Relaxed surfaces of Ni4B3 (C2/c)

Miller indices refer to the conventional cell with roughly a = 6.4 Å, b = 4.8 Å, c = 7.8 Å, beta = 103.3°. A slab's termination, or an adsorbate's site, needn't be the most stable one. Unless it was free, the lattice is the bulk crystal's, which may come from another functional.

A (11-1) slab (12 B and 16 Ni atoms), relaxed in r2SCAN:
28
Lattice="3.9779 0 0 0.2375 8.1603 0 0 0 20.0573" pbc="T T F"
Ni 1.926 3.159 7.098
Ni 3.926 1.61 7.282
Ni 2.043 5.711 7.268
B 3.991 6.316 7.479
B 1.976 1.253 7.625
B 3.16 7.877 7.636
Ni 3.978 4.375 8.079
Ni 1.168 7.801 8.194
B 3 2.662 8.673
B 2.008 4.253 8.794
B 1.069 5.912 8.996
Ni 0.989 2.355 9.387
Ni 3.067 6.431 9.374
Ni 2.942 0.768 9.501
Ni 0.958 4.667 10.556
Ni 2.911 3.079 10.67
Ni 1.071 7.163 10.684
B 3.069 7.682 11.061
B 1.893 1.181 11.264
B 0.9 2.772 11.385
Ni 2.97 5.794 11.863
Ni 3.9 1.059 11.978
B 1.924 4.182 12.433
B 0.978 5.718 12.421
B 4.125 7.279 12.578
Ni 3.953 3.824 12.775
Ni 2.095 7.884 12.789
Ni 1.974 2.275 12.959

A (11-1) slab with C added as an adsorbate (24 B, 1 C and 32 Ni atoms), relaxed in r2SCAN with the first 28 atoms held:
57
Lattice="7.9557 0 0 0.2375 8.1603 0 0 0 20.0573" pbc="T T F"
Ni 1.926 3.159 5.848
Ni 5.904 3.159 5.848
Ni 3.926 1.61 6.032
Ni 7.903 1.61 6.032
Ni 2.043 5.711 6.018
Ni 6.021 5.711 6.018
B 3.991 6.316 6.229
B 7.969 6.316 6.229
B 1.976 1.253 6.375
B 5.954 1.253 6.375
B 3.16 7.877 6.386
B 7.138 7.877 6.386
Ni 3.978 4.375 6.829
Ni 7.956 4.375 6.829
Ni 1.168 7.801 6.944
Ni 5.146 7.801 6.944
B 3 2.662 7.423
B 6.978 2.662 7.423
B 2.008 4.253 7.544
B 5.985 4.253 7.544
B 1.069 5.912 7.746
B 5.046 5.912 7.746
Ni 0.989 2.355 8.137
Ni 4.967 2.355 8.137
Ni 3.067 6.431 8.124
Ni 7.045 6.431 8.124
Ni 2.942 0.768 8.251
Ni 6.92 0.768 8.251
Ni 0.951 4.642 9.298
Ni 4.931 4.669 9.305
Ni 2.924 3.06 9.449
Ni 1.06 7.154 9.433
Ni 5.046 7.163 9.424
Ni 6.875 3.028 9.475
B 3.05 7.653 9.793
B 7.056 7.68 9.82
B 1.874 1.163 10.024
B 5.886 1.151 10.034
B 4.898 2.782 10.078
B 0.926 2.749 10.172
Ni 2.968 5.761 10.57
Ni 6.982 5.761 10.587
Ni 3.91 0.988 10.761
Ni 7.864 1.073 10.789
B 1.901 4.153 11.143
B 5.922 4.159 11.116
B 0.996 5.709 11.172
B 5.006 5.743 11.157
B 4.104 7.208 11.308
B 8.099 7.254 11.341
Ni 2.089 7.842 11.537
Ni 6.083 7.812 11.548
Ni 7.927 3.766 11.554
Ni 3.965 3.876 11.617
Ni 5.728 2.249 11.815
Ni 2.143 2.256 11.797
C 3.912 2.171 12.29

A (11-1) slab with C added as an adsorbate (24 B, 1 C and 32 Ni atoms), relaxed in r2SCAN with the first 28 atoms held:
57
Lattice="7.9557 0 0 0.2375 8.1603 0 0 0 20.0573" pbc="T T F"
Ni 1.926 3.159 5.848
Ni 5.904 3.159 5.848
Ni 3.926 1.61 6.032
Ni 7.903 1.61 6.032
Ni 2.043 5.711 6.018
Ni 6.021 5.711 6.018
B 3.991 6.316 6.229
B 7.969 6.316 6.229
B 1.976 1.253 6.375
B 5.954 1.253 6.375
B 3.16 7.877 6.386
B 7.138 7.877 6.386
Ni 3.978 4.375 6.829
Ni 7.956 4.375 6.829
Ni 1.168 7.801 6.944
Ni 5.146 7.801 6.944
B 3 2.662 7.423
B 6.978 2.662 7.423
B 2.008 4.253 7.544
B 5.985 4.253 7.544
B 1.069 5.912 7.746
B 5.046 5.912 7.746
Ni 0.989 2.355 8.137
Ni 4.967 2.355 8.137
Ni 3.067 6.431 8.124
Ni 7.045 6.431 8.124
Ni 2.942 0.768 8.251
Ni 6.92 0.768 8.251
Ni 0.992 4.725 9.334
Ni 4.956 4.7 9.315
Ni 2.923 3.107 9.397
Ni 6.89 3.15 9.372
Ni 5.063 7.164 9.44
Ni 1.058 7.334 9.392
B 3.056 7.654 9.817
B 7.036 7.697 9.839
B 1.836 1.121 9.947
B 5.823 1.223 9.947
B 0.937 2.808 10.09
B 4.884 2.801 10.116
Ni 2.98 5.758 10.595
Ni 3.865 1.074 10.67
Ni 7.829 1.17 10.668
Ni 7.068 5.925 10.903
B 1.995 4.004 11.108
B 5.948 4.236 11.169
B 4.976 5.74 11.174
B 4.094 7.274 11.314
Ni 7.907 3.714 11.515
Ni 3.988 3.801 11.52
Ni 5.979 8.021 11.527
B 1.16 5.323 11.63
Ni 2.105 7.881 11.56
Ni 1.957 2.157 11.679
Ni 5.923 2.297 11.696
B 7.899 7.776 11.815
C 0.72 6.603 12.129

A (11-2) slab with C added as an adsorbate (36 B, 1 C and 48 Ni atoms), relaxed in r2SCAN with the first 54 atoms held:
85
Lattice="7.9557 0 0 -0.7764 10.1764 0 0 0 22.9429" pbc="T T F"
Ni 1.945 4.506 5.937
Ni 5.923 4.506 5.937
Ni -0.048 3.123 6.598
Ni 3.929 3.123 6.598
Ni 0.038 5.934 6.551
Ni 4.016 5.934 6.551
B 1.015 7.703 6.749
B 4.993 7.703 6.749
B 2.046 6.271 6.857
B 6.024 6.271 6.857
B 1.97 2.881 7.037
B 5.948 2.881 7.037
Ni 3.004 8.086 7.01
Ni 6.982 8.086 7.01
B 2.933 1.447 7.565
B 6.91 1.447 7.565
B 2.978 4.572 7.569
B 6.955 4.572 7.569
Ni 1.064 9.432 7.835
Ni 5.042 9.432 7.835
B 3.018 10.043 7.848
B 6.996 10.043 7.848
Ni 0.93 1.55 8.132
Ni 4.907 1.55 8.132
Ni 1.005 4.433 8.401
Ni 4.983 4.433 8.401
Ni 0.937 7.109 8.684
Ni 4.914 7.109 8.684
Ni 2.953 3.037 8.957
Ni 6.931 3.037 8.957
Ni 2.932 5.645 9.314
Ni 6.91 5.645 9.314
Ni 2.987 8.564 9.372
Ni 6.965 8.564 9.372
B 0.859 0.103 9.548
B 4.837 0.103 9.548
Ni 2.829 0.683 9.67
Ni 6.807 0.683 9.67
B 0.922 5.588 10.023
B 4.9 5.588 10.023
B 1.049 8.738 10.032
B 5.026 8.738 10.032
B 1.838 3.979 10.411
B 5.816 3.979 10.411
B 1.965 7.129 10.42
B 5.943 7.129 10.42
Ni 0.834 1.857 10.773
Ni 4.812 1.857 10.773
B 2.804 2.437 10.895
B 6.782 2.437 10.895
Ni -0.1 4.153 11.07
Ni 3.877 4.153 11.07
Ni -0.046 7.072 11.129
Ni 3.932 7.072 11.129
Ni -0.079 9.654 11.489
Ni 3.893 9.682 11.503
Ni 1.948 5.614 11.79
Ni 5.932 5.607 11.766
Ni 5.824 8.233 12.123
Ni 1.895 8.261 12.08
Ni 2.726 0.984 12.291
Ni 6.724 0.969 12.305
B -0.141 2.669 12.596
B 3.829 2.675 12.594
Ni 1.805 3.273 12.613
Ni 5.8 3.269 12.611
B 4.732 1.14 12.835
B 3.855 8.119 12.817
B 0.733 1.1 12.858
B -0.076 8.138 12.908
Ni -0.143 4.627 13.444
Ni 3.859 4.593 13.429
B 0.876 9.831 13.384
B 4.904 9.827 13.377
B 4.829 6.449 13.497
B 0.826 6.432 13.59
B 1.841 4.957 13.705
B 5.833 5.003 13.698
Ni 6.815 6.804 13.94
Ni 6.895 9.551 13.88
Ni 2.935 9.719 13.918
Ni 2.849 6.69 14.023
Ni 1.098 8.225 14.561
Ni 4.706 8.214 14.568
C 2.879 8.253 15.04

A (11-2) slab with C added as an adsorbate (36 B, 1 C and 48 Ni atoms), relaxed in r2SCAN with the first 54 atoms held:
85
Lattice="7.9557 0 0 -0.7764 10.1764 0 0 0 22.9429" pbc="T T F"
Ni 1.945 4.506 5.937
Ni 5.923 4.506 5.937
Ni -0.048 3.123 6.598
Ni 3.929 3.123 6.598
Ni 0.038 5.934 6.551
Ni 4.016 5.934 6.551
B 1.015 7.703 6.749
B 4.993 7.703 6.749
B 2.046 6.271 6.857
B 6.024 6.271 6.857
B 1.97 2.881 7.037
B 5.948 2.881 7.037
Ni 3.004 8.086 7.01
Ni 6.982 8.086 7.01
B 2.933 1.447 7.565
B 6.91 1.447 7.565
B 2.978 4.572 7.569
B 6.955 4.572 7.569
Ni 1.064 9.432 7.835
Ni 5.042 9.432 7.835
B 3.018 10.043 7.848
B 6.996 10.043 7.848
Ni 0.93 1.55 8.132
Ni 4.907 1.55 8.132
Ni 1.005 4.433 8.401
Ni 4.983 4.433 8.401
Ni 0.937 7.109 8.684
Ni 4.914 7.109 8.684
Ni 2.953 3.037 8.957
Ni 6.931 3.037 8.957
Ni 2.932 5.645 9.314
Ni 6.91 5.645 9.314
Ni 2.987 8.564 9.372
Ni 6.965 8.564 9.372
B 0.859 0.103 9.548
B 4.837 0.103 9.548
Ni 2.829 0.683 9.67
Ni 6.807 0.683 9.67
B 0.922 5.588 10.023
B 4.9 5.588 10.023
B 1.049 8.738 10.032
B 5.026 8.738 10.032
B 1.838 3.979 10.411
B 5.816 3.979 10.411
B 1.965 7.129 10.42
B 5.943 7.129 10.42
Ni 0.834 1.857 10.773
Ni 4.812 1.857 10.773
B 2.804 2.437 10.895
B 6.782 2.437 10.895
Ni -0.1 4.153 11.07
Ni 3.877 4.153 11.07
Ni -0.046 7.072 11.129
Ni 3.932 7.072 11.129
Ni -0.1 9.706 11.481
Ni 3.901 9.672 11.492
Ni 1.958 5.608 11.754
Ni 5.921 5.608 11.77
Ni 1.863 8.292 12.05
Ni 5.842 8.259 12.08
Ni 2.709 0.976 12.315
Ni 6.69 0.988 12.311
B -0.151 2.671 12.608
B 3.828 2.666 12.594
Ni 1.815 3.273 12.635
Ni 5.78 3.274 12.615
B 0.721 1.103 12.889
B 4.686 1.097 12.878
B 3.869 8.134 12.887
B -0.199 8.246 12.866
B 0.73 6.69 13.008
Ni 3.851 4.611 13.434
B 0.875 9.826 13.437
B 4.863 9.847 13.425
Ni -0.171 4.552 13.494
B 4.822 6.466 13.536
B 5.801 4.979 13.701
B 1.866 4.925 13.885
Ni 2.869 6.761 13.91
Ni 2.916 9.59 13.854
Ni 6.872 9.639 13.885
Ni 6.813 6.714 13.95
C 0.966 6.058 14.426
Ni 0.902 8.088 14.49
Ni 4.914 8.217 14.518
